Relaxed point defects in KRh2Ge2 (I4/mmm)

Each is one defect in a periodic cell, named by the atoms that it adds and removes. Nearby atoms may have rearranged, and its site needn't be the most stable one. Unless it was free, the lattice is the bulk crystal's, which may come from another functional.

One interstitial He atom (Ge26HeK13Rh26), relaxed in r2SCAN with the lattice free:
66
Lattice="0 0 11.6988 -10.4321 -2.0911 -5.8494 2.0862 -10.4545 5.8494" pbc="T T T"
Rh -8.363 -2.082 -2.819
Ge -6.225 -2.075 -1.678
K -8.355 -12.395 0
K -8.326 -8.435 0
K -8.286 -4.171 0
K -4.103 -4.144 0
Ge -6.236 -6.279 1.648
Ge -6.225 -2.075 1.678
Ge -6.273 -10.474 1.752
Ge -2.104 -6.245 1.768
Ge -2.09 -2.091 1.889
Rh -8.361 -6.283 2.809
Rh -8.363 -2.082 2.819
Rh -4.172 -10.453 2.928
Rh -6.263 -8.355 2.914
Rh -2.107 -8.376 2.906
Rh -6.249 -4.183 2.874
Rh -8.356 -10.467 2.983
Rh -4.196 -6.272 2.96
Rh -0.013 -6.26 2.987
Rh -4.205 -2.091 3.026
Rh -2.096 -4.193 3.061
Rh -0.009 -2.091 3.121
Ge -8.376 -4.186 3.993
Ge -0.009 -8.401 4.098
Ge -8.364 -8.331 4.103
Ge -4.182 -8.371 4.163
Ge -4.225 -4.202 4.225
Ge -0.006 -4.211 4.311
K -2.03 -10.485 5.849
K -6.248 -10.4 5.849
K -6.348 -6.261 5.849
K -2.107 -6.347 5.849
K -6.367 -2.122 5.849
K -2.145 -2.094 5.849
Ge -0.006 -4.211 7.387
Ge -4.182 -8.371 7.535
Ge -4.225 -4.202 7.473
Ge -0.009 -8.401 7.601
Ge -8.364 -8.331 7.596
Ge -8.376 -4.186 7.706
Rh -2.096 -4.193 8.638
Rh -0.009 -2.091 8.578
Rh -8.356 -10.467 8.715
Rh -4.196 -6.272 8.739
Rh -0.013 -6.26 8.712
Rh -4.205 -2.091 8.673
Rh -4.172 -10.453 8.77
Rh -6.263 -8.355 8.784
Rh -2.107 -8.376 8.793
Rh -6.249 -4.183 8.824
Rh -0.011 -10.443 8.907
Rh -8.361 -6.283 8.889
Ge -2.09 -2.091 9.81
Ge -6.273 -10.474 9.947
Ge -2.104 -6.245 9.93
Ge -2.131 -10.439 10.087
Ge -6.236 -6.279 10.051
Ge 2.078 -10.424 10.156
K -4.189 -8.35 11.699
K -0.04 -8.28 11.699
K -0.025 -4.334 11.699
He -0.036 -2.092 11.699
Ge 2.078 -10.424 13.242
Ge -2.131 -10.439 13.31
Rh -0.011 -10.443 14.49
